Relaxed point defects in MoBe3N4 (Pmn21)

Each is one defect in a periodic cell, named by the atoms that it adds and removes. Nearby atoms may have rearranged, and its site needn't be the most stable one. Unless it was free, the lattice is the bulk crystal's, which may come from another functional.

Be in place of one N atom (Be49Mo16N63, charge -3), loosely relaxed in r2SCAN:
128
Lattice="-5.9087 0 9.3693 5.9087 0 9.3693 -5.9087 10.2035 0" pbc="T T T"
N -1.251 1.759 1.759
N -2.935 4.151 1.785
N -4.489 6.826 1.767
N -5.889 9.365 1.831
Mo -2.946 5.939 2.299
Be -1.472 3.439 2.373
Be -4.419 8.47 2.359
Be -0.076 0.719 2.493
N -2.943 0.832 4.116
N -0.016 0.89 4.148
N -4.366 3.363 4.123
N -1.528 3.361 4.112
N -5.901 6.016 4.144
N -7.436 8.458 4.11
N -4.379 8.457 4.111
N -2.947 5.935 4.169
Be 1.558 1.672 4.557
Be -2.958 9.398 4.571
Be -1.475 1.718 4.695
Be -2.95 4.167 4.689
Mo 0.006 4.255 4.683
Be -4.428 6.822 4.695
Be -1.475 6.832 4.671
Mo -5.904 9.321 4.71
N -4.477 1.71 6.425
N -2.928 4.164 6.442
N -1.403 6.835 6.44
N -8.851 9.249 6.449
N -2.953 9.274 6.44
N -1.403 1.731 6.455
N 1.424 1.728 6.452
N 0.007 4.265 6.544
N -7.319 6.828 6.452
N -4.474 6.833 6.454
N -5.897 9.346 6.571
N -5.897 4.249 6.662
Mo -2.936 0.821 7.018
Mo 2.954 0.835 6.985
Be 0.014 0.929 7.045
Be -4.347 3.322 7.023
Be -1.466 3.356 7.044
Be 1.49 3.358 7.036
Mo -2.94 5.937 6.99
Be 0.005 6.029 7.036
Be -4.398 8.469 7.045
Be -1.476 8.478 6.998
Be -5.896 6.095 7.093
Be -7.397 8.457 7.053
N -5.887 0.943 8.76
N 0.014 0.924 8.807
N -4.231 3.278 8.764
N -1.507 3.361 8.794
N 1.532 3.352 8.8
N 0.009 6.036 8.796
N -5.9 6.124 8.806
N -10.275 8.458 8.771
N -7.457 8.462 8.802
N -4.338 8.473 8.802
N -1.528 8.471 8.785
N -2.916 0.787 8.932
N 2.969 0.811 8.894
Mo -5.872 4.194 8.902
N -8.866 5.928 8.856
N -2.935 5.926 8.861
Be -4.356 1.674 9.189
Be 4.415 1.732 9.304
Mo 0.013 4.256 9.349
Mo -5.901 9.341 9.321
Mo 0.015 9.367 9.3
Be -1.434 1.731 9.411
Be 1.485 1.713 9.374
Be -2.928 4.147 9.391
Be 2.969 4.149 9.375
Be -7.34 6.81 9.369
Be -4.458 6.819 9.365
Be -1.457 6.828 9.361
Be 1.477 6.823 9.368
Be -8.862 9.242 9.403
Be -2.941 9.287 9.368
Be -5.732 2.514 10.802
N 1.432 1.732 11.146
N -1.411 1.778 11.13
N -5.832 4.123 11.139
N -7.304 6.794 11.144
N -4.482 6.814 11.141
N -1.385 6.844 11.13
N -8.893 9.232 11.14
N -2.917 4.17 11.161
N 0.02 4.271 11.217
N -2.938 9.263 11.155
N -5.909 9.354 11.192
Mo -3.082 0.896 11.301
Mo 3.003 0.854 11.602
Be -5.887 5.897 11.632
Be -0.041 0.931 11.703
Be 1.484 3.369 11.743
Mo -2.927 5.966 11.671
Be 0.018 6.007 11.742
Be -7.41 8.484 11.7
Be -4.438 8.467 11.713
Be -1.457 8.468 11.724
Be -1.452 3.355 11.752
Be -4.343 3.624 11.845
N -2.984 0.844 13.427
N -0.001 0.926 13.459
N -4.35 3.388 13.497
N -1.522 3.383 13.503
N -5.904 6.002 13.461
N -2.945 5.95 13.538
N -7.45 8.466 13.459
N -4.368 8.467 13.465
Be -1.574 1.675 13.945
Be 1.484 1.717 14.039
Be -4.433 6.831 14.046
Be -2.95 9.282 14.042
Mo -5.917 9.363 13.99
Be -2.931 4.174 14.081
Mo 0.012 4.243 14.115
Be -1.457 6.82 14.068
N -1.429 1.707 15.784
N -2.964 4.174 15.818
N -4.502 6.832 15.803
N -5.908 9.363 15.867
Be 0.004 0.923 16.343
Be -1.55 3.323 16.413
Mo -2.957 5.949 16.358
Be -4.42 8.464 16.375
N -1.646 3.301 18.108

Be in place of one N atom (Be49Mo16N63, charge +2, atomic moments summing to 0.8 μB), loosely relaxed in r2SCAN:
128
Lattice="-5.9087 0 9.3693 5.9087 0 9.3693 -5.9087 10.2035 0" pbc="T T T"
N -1.357 1.788 1.754
N -2.991 4.189 1.756
N -4.49 6.844 1.765
N -5.91 9.372 1.831
Mo -2.963 5.968 2.317
Be -0.001 0.787 2.437
Be -1.759 3.33 2.427
Be -4.44 8.476 2.353
N -2.956 0.848 4.128
N -0.001 0.922 4.124
N -4.384 3.388 4.117
N -1.535 3.394 4.08
N -5.909 6.024 4.127
N -7.437 8.474 4.105
N -4.381 8.475 4.104
N -2.96 5.957 4.159
Be -1.454 1.738 4.688
Be 1.452 1.738 4.688
Be -2.961 4.201 4.699
Mo -0.001 4.28 4.653
Be -4.439 6.839 4.696
Be -1.49 6.853 4.697
Mo -5.909 9.346 4.686
Be -2.96 9.266 4.682
N -4.473 1.728 6.429
N -1.423 1.74 6.43
N 1.421 1.74 6.43
N -2.938 4.193 6.432
N -7.342 6.848 6.446
N -4.477 6.848 6.446
N -1.422 6.852 6.438
N -8.862 9.291 6.437
N -2.955 9.29 6.437
N -0.001 4.281 6.49
N -5.91 9.365 6.528
N -5.911 4.266 6.583
Mo -2.945 0.843 6.993
Mo 2.944 0.843 6.993
Be -0.001 0.942 7.031
Be -4.344 3.355 6.987
Be -1.488 3.381 7.021
Be 1.487 3.381 7.021
Mo -2.945 5.962 7.007
Be -0.001 6.067 7.035
Be -7.402 8.48 7.038
Be -4.416 8.48 7.038
Be -1.481 8.487 7.021
Be -5.91 6.137 7.063
N -0.001 0.933 8.785
N -5.909 0.963 8.785
N -4.279 3.344 8.755
N -1.511 3.373 8.778
N 1.509 3.374 8.777
N 0 6.043 8.785
N -5.909 6.088 8.812
N -10.292 8.49 8.788
N -7.445 8.487 8.789
N -4.374 8.487 8.788
N -1.526 8.49 8.788
N -2.945 0.827 8.856
N 2.942 0.827 8.856
Mo -5.911 4.199 8.933
N -8.872 5.954 8.855
N -2.948 5.954 8.855
Be -4.37 1.728 9.264
Be 4.368 1.727 9.264
Mo -0.001 4.274 9.343
Mo -5.909 9.367 9.338
Mo -0.001 9.379 9.328
Be -1.457 1.732 9.353
Be 1.455 1.732 9.353
Be -2.937 4.186 9.361
Be 2.935 4.187 9.361
Be -7.347 6.827 9.365
Be -4.472 6.827 9.365
Be -1.463 6.84 9.362
Be 1.462 6.841 9.363
Be -8.858 9.283 9.357
Be -2.961 9.283 9.357
Be -5.91 2.59 10.727
N -1.43 1.73 11.134
N 1.429 1.73 11.134
N -4.554 1.788 11.124
N -2.919 4.189 11.126
N -1.419 6.844 11.134
N -7.333 6.859 11.132
N -4.485 6.86 11.133
N -8.872 9.294 11.133
N -2.946 9.294 11.133
N -0.001 4.27 11.201
N -5.91 9.376 11.197
Mo -2.957 0.848 11.662
Mo 2.956 0.847 11.661
Be -0.001 0.912 11.715
Be -1.445 3.391 11.719
Be 1.444 3.391 11.719
Mo -2.947 5.968 11.687
Be -0.001 6.019 11.724
Be -7.398 8.512 11.714
Be -4.42 8.512 11.714
Be -1.47 8.476 11.722
Be -4.151 3.33 11.796
Be -5.909 6.393 11.806
N -4.377 3.395 13.449
N -5.909 6.034 13.44
N -2.956 0.849 13.498
N -0.001 0.937 13.468
N -1.525 3.388 13.487
N -2.951 5.957 13.529
N -7.44 8.484 13.469
N -4.379 8.485 13.468
Be -1.464 1.74 14.04
Be 1.463 1.74 14.04
Mo -5.909 9.378 14.03
Be -2.949 4.201 14.068
Mo 0 4.268 14.069
Be -1.471 6.838 14.065
Be -4.42 6.853 14.067
Be -2.951 9.266 14.051
N -1.437 1.728 15.797
N -2.972 4.192 15.801
N -4.488 6.852 15.807
N -5.91 9.384 15.881
Be -0.001 0.941 16.377
Be -1.565 3.355 16.354
Mo -2.965 5.961 16.376
Be -4.428 8.487 16.39
N -1.631 3.343 18.126

Be in place of one N atom (Be49Mo16N63, charge +4, atomic moments summing to 0.6 μB), loosely relaxed in r2SCAN:
128
Lattice="-5.9087 0 9.3693 5.9087 0 9.3693 -5.9087 10.2035 0" pbc="T T T"
N -1.366 1.786 1.731
N -2.967 4.17 1.762
N -4.481 6.827 1.776
N -5.908 9.361 1.837
Mo -2.953 5.952 2.328
Be -1.789 3.258 2.447
Be -4.431 8.459 2.363
Be 0 0.81 2.469
N -2.952 0.839 4.139
N 0 0.912 4.128
N -4.383 3.38 4.125
N -1.517 3.389 4.068
N -5.909 6.001 4.137
N -7.436 8.461 4.106
N -4.381 8.461 4.106
N -2.952 5.947 4.168
Be -1.444 1.727 4.687
Be 1.444 1.727 4.688
Be -2.945 4.204 4.695
Mo 0 4.275 4.679
Be -4.422 6.833 4.692
Be -1.484 6.85 4.706
Be -2.959 9.25 4.684
Mo -5.908 9.335 4.69
N -4.467 1.72 6.442
N -1.415 1.733 6.425
N 1.415 1.733 6.425
N -2.923 4.185 6.431
N -7.342 6.84 6.446
N -4.475 6.839 6.446
N -8.86 9.269 6.438
N -2.956 9.268 6.438
N 0 4.276 6.514
N -1.422 6.844 6.453
N -5.908 9.353 6.532
N -5.911 4.235 6.613
Be -4.287 3.322 6.939
Mo -2.928 0.822 6.975
Mo 2.928 0.822 6.975
Be 0 0.927 7.03
Be -1.475 3.369 7.033
Be 1.475 3.369 7.032
Mo -2.94 5.954 7.022
Be -5.909 6.176 6.964
Be -7.4 8.475 7.04
Be -4.416 8.474 7.041
Be -1.472 8.489 7.036
Be 0 6.048 7.053
Mo -5.907 4.261 8.659
N -2.909 0.805 8.842
N 2.909 0.805 8.842
N 0 0.919 8.784
N -4.294 3.353 8.786
N -1.515 3.365 8.789
N 1.515 3.365 8.788
N 0 6.03 8.801
N -10.306 8.492 8.807
N -7.443 8.465 8.791
N -4.374 8.465 8.791
N -1.512 8.491 8.807
N -5.908 1.049 8.867
N -8.873 5.946 8.868
N -2.944 5.947 8.869
N -5.908 6.056 8.88
Be -4.253 1.709 9.219
Be 4.252 1.712 9.217
Mo -5.909 9.355 9.34
Be -1.442 1.717 9.353
Be 1.442 1.717 9.352
Be -2.923 4.193 9.382
Be 2.927 4.191 9.38
Mo 0.001 4.26 9.356
Be -7.397 6.841 9.393
Be -4.42 6.841 9.394
Be -1.454 6.834 9.379
Be 1.455 6.833 9.378
Be -8.85 9.271 9.361
Be -2.967 9.271 9.361
Mo 0 9.391 9.354
Be -5.909 2.195 10.285
N -1.432 1.711 11.14
N 1.433 1.711 11.139
N -4.543 1.786 11.1
N -2.94 4.17 11.132
N -1.426 6.827 11.146
N -7.33 6.858 11.139
N -4.485 6.859 11.139
N -8.869 9.281 11.137
N -2.947 9.282 11.137
N 0 4.256 11.224
N -5.909 9.368 11.201
Mo -2.958 0.827 11.669
Mo 2.958 0.828 11.669
Be 0 0.895 11.721
Be -1.451 3.371 11.708
Be 1.452 3.371 11.708
Mo -2.954 5.953 11.698
Be 0.001 6.012 11.716
Be -7.392 8.511 11.724
Be -4.424 8.512 11.724
Be -1.477 8.46 11.732
Be -4.118 3.258 11.816
Be -5.908 6.45 11.843
N -4.393 3.389 13.436
N -5.908 6.027 13.45
N -2.958 0.839 13.508
N 0.001 0.925 13.478
N -1.526 3.38 13.494
N -2.957 5.948 13.538
N -7.429 8.48 13.48
N -4.388 8.481 13.48
Be -1.463 1.717 14.041
Be 1.463 1.717 14.04
Mo -0.001 4.251 14.045
Be -2.964 4.203 14.064
Be -1.487 6.834 14.062
Be -4.425 6.85 14.076
Be -2.949 9.251 14.053
Mo -5.909 9.374 14.064
N -1.442 1.718 15.81
N -2.986 4.185 15.798
N -4.487 6.845 15.822
N -5.909 9.405 15.927
Be -1.624 3.321 16.316
Be 0 0.958 16.401
Mo -2.969 5.953 16.39
Be -4.436 8.488 16.405
N -1.616 3.35 18.147

Be in place of one N atom (Be49Mo16N63, charge -2, atomic moments summing to 0.9 μB), loosely relaxed in r2SCAN:
128
Lattice="-5.9087 0 9.3693 5.9087 0 9.3693 -5.9087 10.2035 0" pbc="T T T"
N -1.249 1.744 1.756
N -2.94 4.152 1.784
N -4.485 6.822 1.766
N -5.886 9.355 1.837
Mo -2.945 5.936 2.303
Be -1.483 3.429 2.37
Be -4.422 8.461 2.361
Be -0.086 0.705 2.5
N -2.95 0.83 4.131
N -4.375 3.367 4.13
N -1.532 3.358 4.111
N -5.898 6.015 4.144
N -7.436 8.46 4.113
N -4.376 8.457 4.11
N -0.019 0.891 4.15
N -2.945 5.934 4.168
Be 1.552 1.673 4.559
Be -2.955 9.39 4.577
Be -1.479 1.717 4.695
Be -2.95 4.169 4.694
Mo 0.004 4.251 4.678
Be -4.42 6.824 4.693
Be -1.473 6.83 4.67
Mo -5.903 9.321 4.706
N -4.474 1.706 6.425
N 1.426 1.73 6.449
N -2.935 4.171 6.449
N -7.33 6.834 6.446
N -4.467 6.838 6.449
N -1.405 6.835 6.438
N -8.86 9.257 6.448
N -2.948 9.279 6.436
N -1.409 1.735 6.459
N 0.006 4.268 6.536
N -5.9 4.26 6.643
N -5.899 9.35 6.565
Mo -2.933 0.818 7.015
Mo 2.952 0.837 6.987
Be 0.015 0.929 7.039
Be -4.351 3.318 7.034
Be -1.471 3.366 7.044
Be 1.489 3.363 7.031
Mo -2.937 5.939 6.997
Be 0.007 6.029 7.034
Be -7.396 8.462 7.048
Be -4.397 8.475 7.038
Be -1.476 8.478 7
Be -5.898 6.111 7.073
N -5.883 0.938 8.773
N 0.018 0.924 8.805
N -4.247 3.274 8.773
N -1.501 3.363 8.796
N 1.526 3.356 8.795
N 0.01 6.034 8.792
N -5.894 6.15 8.795
N -10.27 8.454 8.773
N -7.45 8.466 8.795
N -4.344 8.482 8.797
N -1.53 8.469 8.785
N -2.901 0.785 8.92
N 2.966 0.813 8.887
Mo -5.888 4.245 8.927
N -8.861 5.923 8.86
N -2.938 5.926 8.864
Be -4.351 1.668 9.173
Be 4.417 1.724 9.303
Mo -5.9 9.347 9.326
Mo 0.016 9.356 9.311
Be -1.427 1.729 9.402
Be 1.487 1.715 9.373
Be -2.937 4.139 9.387
Be 2.972 4.14 9.375
Mo 0.013 4.259 9.356
Be -7.344 6.82 9.369
Be -4.446 6.831 9.367
Be -1.456 6.827 9.362
Be 1.478 6.82 9.369
Be -8.856 9.238 9.395
Be -2.943 9.288 9.369
Be -5.73 2.494 10.806
N 1.432 1.738 11.148
N -1.419 1.775 11.134
N -5.84 4.109 11.133
N -7.305 6.796 11.139
N -4.482 6.814 11.139
N -1.385 6.841 11.131
N -8.896 9.237 11.143
N -2.917 4.171 11.158
N 0.017 4.271 11.219
N -2.928 9.262 11.151
N -5.906 9.357 11.188
Mo -3.063 0.883 11.336
Mo 2.994 0.85 11.614
Be -5.888 5.9 11.634
Be -0.035 0.934 11.704
Be 1.483 3.374 11.743
Mo -2.926 5.963 11.672
Be 0.019 6.01 11.74
Be -7.404 8.478 11.7
Be -4.433 8.464 11.713
Be -1.455 8.462 11.727
Be -1.457 3.362 11.75
Be -4.341 3.619 11.838
N -2.983 0.843 13.427
N -0.002 0.922 13.456
N -4.352 3.387 13.492
N -1.518 3.38 13.505
N -2.944 5.948 13.533
N -5.904 5.997 13.459
N -7.442 8.467 13.454
N -4.372 8.464 13.464
Be -1.567 1.671 13.952
Be 1.479 1.715 14.043
Be -4.433 6.825 14.042
Be -2.953 9.28 14.038
Mo -5.915 9.362 14
Be -2.934 4.178 14.077
Mo 0.008 4.247 14.11
Be -1.462 6.82 14.064
N -1.43 1.705 15.783
N -2.961 4.179 15.816
N -4.493 6.829 15.803
N -5.908 9.362 15.873
Be 0.004 0.921 16.353
Be -1.549 3.321 16.409
Mo -2.957 5.945 16.366
Be -4.427 8.463 16.379
N -1.631 3.298 18.111

Be in place of one Mo atom (Be49Mo15N64, charge -4), loosely relaxed in r2SCAN:
128
Lattice="-5.9087 0 9.3693 5.9087 0 9.3693 -5.9087 10.2035 0" pbc="T T T"
N -4.493 6.84 1.743
N -1.416 1.721 1.76
N -2.962 4.176 1.76
N -5.909 9.373 1.828
Be 0.001 0.931 2.339
Be -1.401 3.434 2.268
Mo -2.946 5.938 2.285
Be -4.421 8.464 2.326
N 0.001 0.923 4.099
N -1.581 3.34 4.13
N -4.379 3.36 4.09
N -5.909 6.039 4.089
N -7.444 8.474 4.089
N -4.373 8.474 4.089
N -2.953 0.829 4.16
N -2.956 5.939 4.153
Mo 0.003 4.261 4.443
Mo -5.908 9.354 4.65
Be -1.478 1.74 4.682
Be 1.48 1.74 4.682
Be -2.962 4.167 4.691
Be -4.445 6.816 4.687
Be -1.468 6.824 4.677
Be -2.954 9.278 4.686
N -4.485 1.719 6.438
N -1.419 1.725 6.433
N 1.42 1.725 6.434
N -2.953 4.185 6.438
N 0.001 4.268 6.407
N -7.331 6.833 6.429
N -4.486 6.833 6.429
N -1.432 6.836 6.433
N -8.861 9.276 6.438
N -2.956 9.276 6.438
N -5.909 4.252 6.467
N -5.909 9.363 6.499
Mo -2.953 0.851 7.012
Be 0 0.94 7.028
Mo 2.953 0.85 7.011
Be -1.445 3.404 6.967
Be 1.446 3.404 6.967
Mo -2.962 5.938 7.012
Be 0 5.977 6.96
Be -7.398 8.453 7.024
Be -4.418 8.451 7.024
Be -1.494 8.46 7.014
Be -4.471 3.393 7.188
Be -5.909 6.001 7.179
N -2.934 0.825 8.844
N 2.933 0.825 8.844
N -5.908 0.916 8.774
N 0 0.916 8.781
N -7.366 3.413 8.822
N -4.45 3.413 8.821
N -1.515 3.367 8.759
N 1.514 3.367 8.759
N -5.908 5.952 8.818
N 0 6.03 8.756
N -10.285 8.479 8.772
N -7.433 8.473 8.775
N -4.384 8.472 8.776
N -1.531 8.48 8.772
N -8.88 5.95 8.852
N -2.937 5.951 8.852
Be -1.467 1.739 9.346
Be 1.467 1.739 9.346
Be -3.094 4.132 9.341
Be 3.096 4.134 9.341
Be -5.907 4.275 9.305
Mo 0 4.259 9.326
Be -7.254 6.7 9.34
Be -4.563 6.703 9.339
Mo -5.909 9.34 9.333
Mo 0.001 9.373 9.337
Be -4.518 1.9 9.358
Be 4.52 1.901 9.358
Be -1.466 6.825 9.352
Be 1.467 6.824 9.352
Be -8.856 9.264 9.361
Be -2.961 9.264 9.36
N -4.49 1.72 11.129
N -1.42 1.736 11.111
N 1.419 1.737 11.111
N -2.947 4.176 11.13
N -7.334 6.833 11.131
N -4.484 6.834 11.132
N -1.415 6.84 11.113
N -8.865 9.276 11.12
N -2.951 9.276 11.119
N 0 4.265 11.196
N -5.909 9.364 11.203
N -5.908 4.272 11.4
Be -4.506 3.435 11.642
Be -5.908 5.915 11.632
Mo -2.962 0.854 11.668
Be 0 0.93 11.703
Mo 2.961 0.855 11.668
Be -1.488 3.384 11.705
Be 1.488 3.384 11.705
Mo -2.964 5.937 11.654
Be 0 6.031 11.707
Be -7.393 8.46 11.698
Be -4.424 8.46 11.699
Be -1.487 8.464 11.696
N -2.956 0.828 13.529
N 0 0.927 13.466
N -4.326 3.339 13.498
N -1.53 3.36 13.459
N -2.953 5.94 13.523
N -5.91 6.091 13.507
N -7.449 8.482 13.462
N -4.368 8.482 13.462
Mo -0.001 4.259 14.034
Be -4.441 6.823 14.045
Mo -5.908 9.358 14.013
Be -1.476 1.742 14.062
Be 1.476 1.742 14.061
Be -2.947 4.167 14.06
Be -1.463 6.817 14.057
Be -2.955 9.278 14.055
N -1.424 1.719 15.808
N -2.954 4.185 15.808
N -4.476 6.836 15.802
N -5.909 9.359 15.865
Be 0 0.951 16.399
Mo -2.946 5.937 16.381
Be -4.414 8.46 16.384
Be -1.438 3.394 16.557

Be in place of one Mo atom (Be49Mo15N64, charge -3, atomic moments summing to 0.7 μB), loosely relaxed in r2SCAN:
128
Lattice="-5.9087 0 9.3693 5.9087 0 9.3693 -5.9087 10.2035 0" pbc="T T T"
N -4.488 6.838 1.75
N -1.416 1.729 1.756
N -2.952 4.172 1.762
N -5.909 9.374 1.825
Be 0.001 0.935 2.337
Be -1.421 3.418 2.261
Mo -2.939 5.936 2.29
Be -4.421 8.467 2.327
N 0.001 0.925 4.098
N -4.366 3.361 4.09
N -1.534 3.365 4.128
N -5.908 6.039 4.09
N -7.441 8.474 4.089
N -4.376 8.474 4.09
N -2.948 0.836 4.155
N -2.954 5.938 4.155
Mo -5.909 9.362 4.65
Be -1.472 1.736 4.68
Be 1.472 1.735 4.681
Be -2.957 4.174 4.688
Mo -0.001 4.261 4.651
Be -4.444 6.819 4.683
Be -1.475 6.82 4.677
Be -2.954 9.276 4.682
N -4.483 1.72 6.435
N -1.419 1.734 6.437
N 1.419 1.734 6.437
N -2.947 4.18 6.441
N -7.335 6.835 6.427
N -4.483 6.835 6.428
N -1.424 6.836 6.436
N -8.862 9.274 6.435
N -2.954 9.274 6.435
N -5.909 4.253 6.459
N 0 4.268 6.53
N -5.909 9.365 6.499
Mo -2.951 0.843 7.007
Mo 2.952 0.843 7.007
Be 0 0.942 7.03
Be -1.486 3.381 7.026
Be 1.487 3.38 7.027
Mo -2.957 5.94 7.012
Be 0 6.031 7.021
Be -7.398 8.457 7.021
Be -4.419 8.457 7.022
Be -1.493 8.465 7.016
Be -5.909 6.026 7.146
Be -4.45 3.381 7.152
N -2.94 0.829 8.842
N 2.939 0.829 8.842
N -5.908 0.919 8.769
N 0.001 0.92 8.782
N -7.361 3.417 8.8
N -4.456 3.417 8.8
N -1.526 3.365 8.785
N 1.526 3.366 8.785
N -5.909 5.949 8.797
N -8.878 5.951 8.847
N -2.941 5.951 8.847
N 0 6.037 8.782
N -10.286 8.479 8.773
N -7.432 8.467 8.775
N -4.386 8.467 8.775
N -1.531 8.479 8.773
Be -5.909 4.272 8.974
Be -4.519 1.897 9.345
Be 4.522 1.898 9.345
Be -3.101 4.134 9.34
Be 3.101 4.134 9.339
Mo 0 4.264 9.336
Be -7.253 6.706 9.328
Be -4.563 6.705 9.328
Mo -5.909 9.347 9.338
Mo 0 9.374 9.336
Be -1.467 1.733 9.356
Be 1.468 1.732 9.356
Be -1.472 6.831 9.361
Be 1.472 6.831 9.361
Be -8.856 9.262 9.36
Be -2.962 9.262 9.36
N -4.491 1.729 11.125
N -1.423 1.732 11.118
N 1.424 1.732 11.118
N -2.956 4.171 11.131
N -7.328 6.83 11.129
N -4.489 6.83 11.129
N -1.421 6.838 11.119
N -8.865 9.275 11.12
N -2.951 9.276 11.12
N 0 4.262 11.199
N -5.909 9.361 11.2
N -5.908 4.271 11.416
Be -4.487 3.418 11.633
Be -5.908 5.937 11.627
Mo -2.963 0.848 11.665
Mo 2.964 0.849 11.665
Be 0 0.927 11.704
Be -1.494 3.379 11.709
Be 1.495 3.379 11.708
Mo -2.969 5.936 11.659
Be 0 6.036 11.711
Be -7.392 8.461 11.696
Be -4.425 8.461 11.696
Be -1.486 8.467 11.696
N -2.961 0.836 13.524
N 0 0.927 13.465
N -4.374 3.365 13.497
N -1.542 3.361 13.46
N -2.956 5.938 13.525
N -5.908 6.032 13.501
N -7.445 8.472 13.461
N -4.372 8.472 13.461
Mo 0 4.256 14.014
Be -4.433 6.82 14.046
Mo -5.909 9.358 14.011
Be -1.478 1.74 14.056
Be 1.479 1.74 14.056
Be -2.952 4.173 14.058
Be -1.465 6.819 14.053
Be -2.955 9.276 14.051
N -1.425 1.72 15.804
N -2.961 4.18 15.81
N -4.485 6.836 15.805
N -5.909 9.36 15.862
Be 0 0.947 16.393
Mo -2.952 5.941 16.381
Be -4.415 8.465 16.385
Be -1.459 3.381 16.521

Mo in place of one N atom (Be48Mo17N63, charge +1), loosely relaxed in r2SCAN:
128
Lattice="-5.9087 0 9.3693 5.9087 0 9.3693 -5.9087 10.2035 0" pbc="T T T"
Be 0 0.848 1.293
N -1.394 1.741 1.714
N -5.909 9.311 1.66
N -2.983 4.189 1.752
N -4.48 6.848 1.758
Be -1.569 3.447 2.234
Mo -2.956 5.964 2.324
Be -4.43 8.495 2.322
Mo 0 1.972 3.383
N -1.56 3.254 4.085
N -4.401 3.369 4.119
N -5.908 6.068 4.089
N -7.426 8.58 4.07
N -4.393 8.58 4.071
N -2.953 5.941 4.169
N -3.103 0.809 4.28
Mo -5.909 9.603 4.502
Be -2.982 4.151 4.683
Be -1.455 6.802 4.682
Be -4.482 6.923 4.671
Be -2.934 9.281 4.71
Mo 0 4.238 4.753
Be -1.856 1.749 4.853
Be 1.856 1.748 4.852
N -2.954 4.18 6.436
N -1.417 6.805 6.436
N -7.324 6.87 6.417
N -4.493 6.87 6.418
N -5.909 9.471 6.41
N -4.518 1.745 6.497
N -1.482 1.737 6.496
N 1.481 1.737 6.495
N -5.909 4.294 6.521
N -8.868 9.26 6.458
N -2.95 9.26 6.457
N 0 4.233 6.594
Mo -2.999 0.818 7.033
Mo 2.999 0.819 7.033
Be 0 0.924 6.984
Be -4.425 3.392 7.019
Mo -2.973 5.956 6.979
Be -5.909 6.073 7.009
Be -1.523 8.434 7.007
Be -7.343 8.526 6.962
Be -4.475 8.526 6.961
Be -1.505 3.369 7.075
Be 1.506 3.369 7.075
Be 0 6.008 7.051
N 0 0.944 8.807
N -7.448 3.395 8.783
N -4.369 3.395 8.783
N -1.543 3.361 8.818
N 1.543 3.362 8.817
N -8.851 5.936 8.836
N -2.968 5.935 8.836
N -5.909 6.049 8.778
N 0 6.022 8.808
N -10.225 8.41 8.764
N -1.593 8.409 8.763
N -7.42 8.493 8.769
N -4.397 8.493 8.769
N -2.964 0.829 8.885
N 2.965 0.829 8.884
N -5.908 0.929 8.895
Mo 0 9.233 9.172
Be -4.382 1.771 9.309
Be 4.383 1.771 9.309
Mo -5.909 4.281 9.311
Be -1.482 1.719 9.395
Be 1.482 1.719 9.393
Be -2.944 4.201 9.361
Mo 0 4.247 9.355
Be 2.943 4.201 9.361
Be -1.495 6.795 9.364
Be 1.495 6.795 9.364
Be -7.377 6.851 9.354
Be -4.44 6.851 9.353
Be -8.842 9.276 9.366
Be -2.975 9.276 9.366
Mo -5.909 9.38 9.354
N -4.516 1.741 11.084
N -2.925 4.189 11.122
N -7.331 6.839 11.122
N -4.486 6.839 11.122
N -1.429 6.847 11.127
N -8.853 9.293 11.14
N -2.964 9.293 11.139
N -1.47 1.707 11.181
N 1.47 1.706 11.18
N -5.909 4.24 11.183
N 0 4.253 11.206
N -5.909 9.369 11.221
Be -4.339 3.448 11.603
Be 0 0.892 11.749
Be -1.477 3.367 11.73
Be 1.478 3.366 11.73
Be -5.909 6.026 11.72
Mo -2.953 5.963 11.693
Be 0 6.05 11.715
Be -7.364 8.472 11.728
Be -4.453 8.471 11.728
Be -1.479 8.495 11.691
Mo -2.988 0.815 11.762
Mo 2.987 0.814 11.763
N -5.908 5.968 13.442
N 0 0.9 13.501
N -4.348 3.255 13.454
N -1.507 3.369 13.488
N -2.956 5.941 13.538
N -7.417 8.447 13.493
N -4.401 8.447 13.492
N -2.806 0.808 13.648
Mo 0 4.3 14.034
Be -1.426 6.924 14.04
Be -1.4 1.721 14.098
Be 1.4 1.721 14.099
Be -2.927 4.152 14.052
Be -4.454 6.802 14.052
Mo -5.909 9.347 14.081
Be -2.976 9.281 14.08
N -2.954 4.18 15.805
N -4.492 6.805 15.805
N -1.391 1.745 15.866
N -5.909 9.359 15.965
Mo -2.935 5.957 16.348
Be 0 0.947 16.447
Be -1.483 3.393 16.388
Be -4.386 8.433 16.376
